Relaxed crystal structures

TiCu3Al (R-3m), relaxed in r2SCAN:
{"group": "R-3m", "cell": {"a": 4.186, "c": 26.09}, "sites": [["Cu", "3a", 0, 0, 0], ["Al", "6c", 0, 0, 0.101], ["Cu", "6c", 0, 0, 0.1987], ["Ti", "6c", 0, 0, 0.3], ["Cu", "6c", 0, 0, 0.406], ["Cu", "3b", 0, 0, 0.5]]}

TiCu3Al (P21/m), relaxed in r2SCAN:
{"group": "P2_1/m", "cell": {"a": 6.958, "b": 4.19, "c": 9.656, "beta": 110.34}, "sites": [["Ti", "2e", 0.0153, 0.25, 0.4076], ["Ti", "2e", 0.4137, 0.25, 0.6027], ["Cu", "2e", 0.1618, 0.25, 0.7531], ["Cu", "2e", 0.237, 0.25, 0.0317], ["Cu", "2e", 0.3291, 0.25, 0.3117], ["Cu", "2e", 0.5412, 0.25, 0.9261], ["Cu", "2e", 0.754, 0.25, 0.5587], ["Cu", "2e", 0.923, 0.25, 0.1114], ["Al", "2e", 0.6201, 0.25, 0.2054], ["Al", "2e", 0.8477, 0.25, 0.8298]]}
